Relaxed structures from a DFT study of NbH2 adsorbed on Si-terminated NbSi2(10-12)

They can include metastable forms and reference structures, such as a clean host or a free molecule. Learned potentials proposed many of the starting structures, and made any amorphous part.

A slab (H2Nb28Si60), relaxed in rev-vdW-DF2 with the first 45 atoms held:
90
Lattice="14.3393 0 0 -4.658 10.7008 0 0 0 22.5" pbc="T T F"
Si 10.837 1.617 6
Si 6.56 2.243 6.037
Si -0.275 5.184 6
Si 9.787 5.81 6.037
Si 2.952 8.751 6
Si -1.325 9.377 6.037
Si 13.782 0.504 6.487
Si 2.67 4.071 6.487
Si 5.897 7.638 6.487
Nb 8.364 0.541 6.881
Si 4.105 1.081 6.863
Nb 11.592 4.108 6.881
Si 7.332 4.648 6.863
Nb 0.479 7.674 6.881
Si 10.559 8.215 6.863
Nb 0.284 2.986 7.313
Nb 3.511 6.553 7.313
Nb 6.738 10.12 7.313
Nb 1.702 0.082 7.744
Nb 4.929 3.648 7.744
Nb 8.156 7.215 7.744
Si 9.119 3.031 7.763
Si -1.993 6.598 7.763
Si 1.234 10.165 7.763
Si 12.238 1.901 8.138
Si 1.126 5.468 8.138
Si 4.353 9.035 8.138
Si 6.803 2.023 8.588
Si 2.526 2.649 8.626
Si 10.03 5.59 8.588
Si 5.753 6.216 8.626
Si -1.082 9.157 8.588
Si 8.981 9.783 8.626
Si 9.748 0.911 9.076
Si -1.364 4.478 9.076
Si 1.863 8.045 9.076
Nb 4.331 0.947 9.47
Si 0.071 1.487 9.451
Nb 7.558 4.514 9.47
Si 3.298 5.054 9.451
Nb 10.785 8.081 9.47
Si 6.525 8.621 9.451
Nb 10.589 3.393 9.901
Nb -0.523 6.96 9.901
Nb 2.704 10.526 9.901
Nb 12.001 0.5 10.312
Si 5.073 3.423 10.304
Nb 0.878 4.063 10.306
Si 8.312 7.021 10.307
Nb 4.126 7.617 10.338
Si -2.797 10.57 10.316
Si 8.236 2.277 10.702
Si 11.464 5.85 10.726
Si 0.337 9.437 10.701
Si 6.028 6.011 11.12
Si 12.831 3.066 11.162
Si 1.725 6.599 11.162
Si 9.172 9.607 11.229
Si 4.976 10.157 11.186
Si 2.72 2.453 11.27
Si 8.971 4.915 11.557
Si 5.706 1.326 11.704
Si -2.131 8.476 11.663
Nb 0.299 1.405 12.054
Nb 3.601 4.954 12.076
Nb 6.798 8.441 12.111
Si 10.471 1.901 12.216
Si -0.664 5.46 12.226
Si 2.506 9.048 12.158
Nb 9.855 7.375 12.341
Nb 3.361 0.217 12.388
Nb 6.578 3.749 12.371
Nb 7.968 0.833 12.831
Si 1.202 3.856 12.944
Nb 0.088 8.021 12.86
Si 12.26 0.234 12.952
Nb 11.122 4.501 12.994
Si 4.268 7.44 13.019
Si 4.212 2.604 13.228
Si -3.647 9.804 13.156
Si 6.059 5.968 13.533
H 8.264 7.584 13.466
Si 12.815 2.64 13.569
Si 1.829 6.303 13.586
Si -2.17 6.935 13.602
Si 4.932 9.737 13.612
Si 1.037 10.431 13.613
Si 8.768 3.069 13.695
Nb 8.658 5.573 13.976
H 10.359 5.071 14.722

A slab (H2Nb28Si60), relaxed in rev-vdW-DF2 with the first 45 atoms held:
90
Lattice="14.3393 0 0 -4.658 10.7008 0 0 0 22.5" pbc="T T F"
Si 10.837 1.617 6
Si 6.56 2.243 6.037
Si -0.275 5.184 6
Si 9.787 5.81 6.037
Si 2.952 8.751 6
Si -1.325 9.377 6.037
Si 13.782 0.504 6.487
Si 2.67 4.071 6.487
Si 5.897 7.638 6.487
Nb 8.364 0.541 6.881
Si 4.105 1.081 6.863
Nb 11.592 4.108 6.881
Si 7.332 4.648 6.863
Nb 0.479 7.674 6.881
Si 10.559 8.215 6.863
Nb 0.284 2.986 7.313
Nb 3.511 6.553 7.313
Nb 6.738 10.12 7.313
Nb 1.702 0.082 7.744
Nb 4.929 3.648 7.744
Nb 8.156 7.215 7.744
Si 9.119 3.031 7.763
Si -1.993 6.598 7.763
Si 1.234 10.165 7.763
Si 12.238 1.901 8.138
Si 1.126 5.468 8.138
Si 4.353 9.035 8.138
Si 6.803 2.023 8.588
Si 2.526 2.649 8.626
Si 10.03 5.59 8.588
Si 5.753 6.216 8.626
Si -1.082 9.157 8.588
Si 8.981 9.783 8.626
Si 9.748 0.911 9.076
Si -1.364 4.478 9.076
Si 1.863 8.045 9.076
Nb 4.331 0.947 9.47
Si 0.071 1.487 9.451
Nb 7.558 4.514 9.47
Si 3.298 5.054 9.451
Nb 10.785 8.081 9.47
Si 6.525 8.621 9.451
Nb 10.589 3.393 9.901
Nb -0.523 6.96 9.901
Nb 2.704 10.526 9.901
Nb 12.009 0.474 10.304
Si 5.075 3.422 10.314
Nb 0.89 4.059 10.328
Si 8.319 6.989 10.324
Nb 4.12 7.643 10.323
Si -2.789 10.548 10.31
Si 8.203 2.292 10.719
Si 11.441 5.883 10.734
Si 0.336 9.434 10.713
Si 12.857 3.06 11.146
Si 1.721 6.626 11.168
Si 9.195 9.548 11.223
Si 4.949 10.194 11.184
Si 2.739 2.436 11.253
Si 5.944 6.012 11.257
Si 5.705 1.327 11.713
Si 8.954 4.884 11.714
Si -2.186 8.456 11.715
Nb 0.338 1.364 12.006
Si 10.386 1.847 12.002
Nb 3.532 4.947 12.053
Nb 6.772 8.533 12.051
Si -0.67 5.486 12.223
Si 2.575 9.051 12.238
Nb 3.356 0.202 12.401
Nb 6.569 3.787 12.407
Nb 9.805 7.335 12.414
Si 12.284 0.409 12.926
Nb 7.977 0.9 12.907
Nb 11.206 4.358 12.907
Si 4.38 7.447 12.949
Nb 0.065 8.033 12.876
Si 1.124 3.912 12.963
Si 4.203 2.633 13.22
Si 7.425 6.22 13.197
Si -3.731 9.778 13.203
Si 13.159 2.657 13.65
Si 1.86 6.37 13.587
Si -2.201 6.856 13.61
Si 5.112 9.911 13.612
Si 1.014 10.437 13.613
Si 8.707 3.283 13.692
Nb 10.832 2.082 14.456
H 11.158 3.93 14.826
H 12.778 2.258 15.218

A slab (H2Nb28Si60), relaxed in rev-vdW-DF2 with the first 45 atoms held:
90
Lattice="14.3393 0 0 -4.658 10.7008 0 0 0 22.5" pbc="T T F"
Si 10.837 1.617 6
Si 6.56 2.243 6.037
Si -0.275 5.184 6
Si 9.787 5.81 6.037
Si 2.952 8.751 6
Si -1.325 9.377 6.037
Si 13.782 0.504 6.487
Si 2.67 4.071 6.487
Si 5.897 7.638 6.487
Nb 8.364 0.541 6.881
Si 4.105 1.081 6.863
Nb 11.592 4.108 6.881
Si 7.332 4.648 6.863
Nb 0.479 7.674 6.881
Si 10.559 8.215 6.863
Nb 0.284 2.986 7.313
Nb 3.511 6.553 7.313
Nb 6.738 10.12 7.313
Nb 1.702 0.082 7.744
Nb 4.929 3.648 7.744
Nb 8.156 7.215 7.744
Si 9.119 3.031 7.763
Si -1.993 6.598 7.763
Si 1.234 10.165 7.763
Si 12.238 1.901 8.138
Si 1.126 5.468 8.138
Si 4.353 9.035 8.138
Si 6.803 2.023 8.588
Si 2.526 2.649 8.626
Si 10.03 5.59 8.588
Si 5.753 6.216 8.626
Si -1.082 9.157 8.588
Si 8.981 9.783 8.626
Si 9.748 0.911 9.076
Si -1.364 4.478 9.076
Si 1.863 8.045 9.076
Nb 4.331 0.947 9.47
Si 0.071 1.487 9.451
Nb 7.558 4.514 9.47
Si 3.298 5.054 9.451
Nb 10.785 8.081 9.47
Si 6.525 8.621 9.451
Nb 10.589 3.393 9.901
Nb -0.523 6.96 9.901
Nb 2.704 10.526 9.901
Nb 11.99 0.494 10.304
Si 5.096 3.447 10.328
Nb 0.899 4.052 10.327
Si 8.312 6.996 10.317
Nb 4.12 7.622 10.309
Si -2.811 10.551 10.303
Si 8.242 2.284 10.715
Si 11.442 5.87 10.692
Si 0.355 9.406 10.703
Si 2.808 2.45 11.15
Si 12.841 3.041 11.15
Si 5.953 6.008 11.247
Si 1.738 6.595 11.18
Si 4.944 10.185 11.166
Si 9.166 9.571 11.256
Si 5.733 1.336 11.556
Si 8.951 4.894 11.7
Si -2.194 8.446 11.714
Nb 0.368 1.385 12.07
Nb 3.547 4.871 12.108
Nb 6.747 8.517 12.06
Si 10.471 1.875 12.185
Si -0.737 5.505 12.156
Si 2.568 9.06 12.229
Nb 3.357 0.179 12.379
Nb 6.623 3.764 12.432
Nb 9.813 7.333 12.393
Nb 11.211 4.467 12.839
Nb 0.075 8.008 12.85
Si 12.327 0.279 12.942
Nb 7.919 0.947 12.922
Si 4.361 7.391 12.941
Si 1.004 3.956 12.997
Si 7.456 6.222 13.194
Si -3.704 9.728 13.228
H 4.957 4.044 13.445
Si 2.547 2.317 13.639
Si 12.947 2.749 13.571
Si 9.059 3.3 13.605
Si 1.807 6.286 13.611
Si -2.184 6.866 13.637
Si 4.962 9.839 13.572
Si 0.98 10.257 13.772
Nb 5.011 2 13.888
H 6.862 2.522 13.986

A slab (H2Nb28Si60), relaxed in rev-vdW-DF2 with the first 45 atoms held:
90
Lattice="14.3393 0 0 -4.658 10.7008 0 0 0 22.5" pbc="T T F"
Si 10.837 1.617 6
Si 6.56 2.243 6.037
Si -0.275 5.184 6
Si 9.787 5.81 6.037
Si 2.952 8.751 6
Si -1.325 9.377 6.037
Si 13.782 0.504 6.487
Si 2.67 4.071 6.487
Si 5.897 7.638 6.487
Nb 8.364 0.541 6.881
Si 4.105 1.081 6.863
Nb 11.592 4.108 6.881
Si 7.332 4.648 6.863
Nb 0.479 7.674 6.881
Si 10.559 8.215 6.863
Nb 0.284 2.986 7.313
Nb 3.511 6.553 7.313
Nb 6.738 10.12 7.313
Nb 1.702 0.082 7.744
Nb 4.929 3.648 7.744
Nb 8.156 7.215 7.744
Si 9.119 3.031 7.763
Si -1.993 6.598 7.763
Si 1.234 10.165 7.763
Si 12.238 1.901 8.138
Si 1.126 5.468 8.138
Si 4.353 9.035 8.138
Si 6.803 2.023 8.588
Si 2.526 2.649 8.626
Si 10.03 5.59 8.588
Si 5.753 6.216 8.626
Si -1.082 9.157 8.588
Si 8.981 9.783 8.626
Si 9.748 0.911 9.076
Si -1.364 4.478 9.076
Si 1.863 8.045 9.076
Nb 4.331 0.947 9.47
Si 0.071 1.487 9.451
Nb 7.558 4.514 9.47
Si 3.298 5.054 9.451
Nb 10.785 8.081 9.47
Si 6.525 8.621 9.451
Nb 10.589 3.393 9.901
Nb -0.523 6.96 9.901
Nb 2.704 10.526 9.901
Nb 12.002 0.492 10.328
Si 5.092 3.421 10.323
Nb 0.893 4.076 10.323
Si 8.323 6.981 10.31
Nb 4.124 7.608 10.304
Si -2.811 10.556 10.314
Si 8.214 2.316 10.734
Si 11.448 5.867 10.713
Si 0.318 9.426 10.719
Si 4.972 10.195 11.146
Si 12.833 3.058 11.167
Si 5.967 5.982 11.223
Si 1.722 6.627 11.184
Si 2.717 2.445 11.257
Si 9.192 9.569 11.253
Si 5.725 1.317 11.715
Si 8.926 4.889 11.715
Si -2.181 8.46 11.713
Nb 6.792 8.498 12.006
Si 2.501 8.98 12.002
Nb 0.305 1.38 12.054
Nb 3.545 4.966 12.052
Si 10.441 1.919 12.223
Si -0.653 5.484 12.238
Nb 3.341 0.219 12.408
Nb 6.578 3.769 12.414
Nb 9.809 7.336 12.401
Nb 7.977 0.792 12.907
Si 1.154 3.881 12.948
Nb 11.177 4.466 12.876
Si 4.399 7.542 12.927
Nb 0.091 8.034 12.907
Si 12.236 0.348 12.962
Si 4.197 2.653 13.198
Si 7.381 6.211 13.203
Si -3.683 9.766 13.22
Si 12.976 2.807 13.587
Si 8.91 3.29 13.61
Si 1.885 6.345 13.613
Si -2.215 6.871 13.613
Si 5.274 9.79 13.65
Si 0.821 10.417 13.693
Nb 2.947 9.216 14.456
H 7.934 0.362 14.825
H 4.889 9.39 15.219
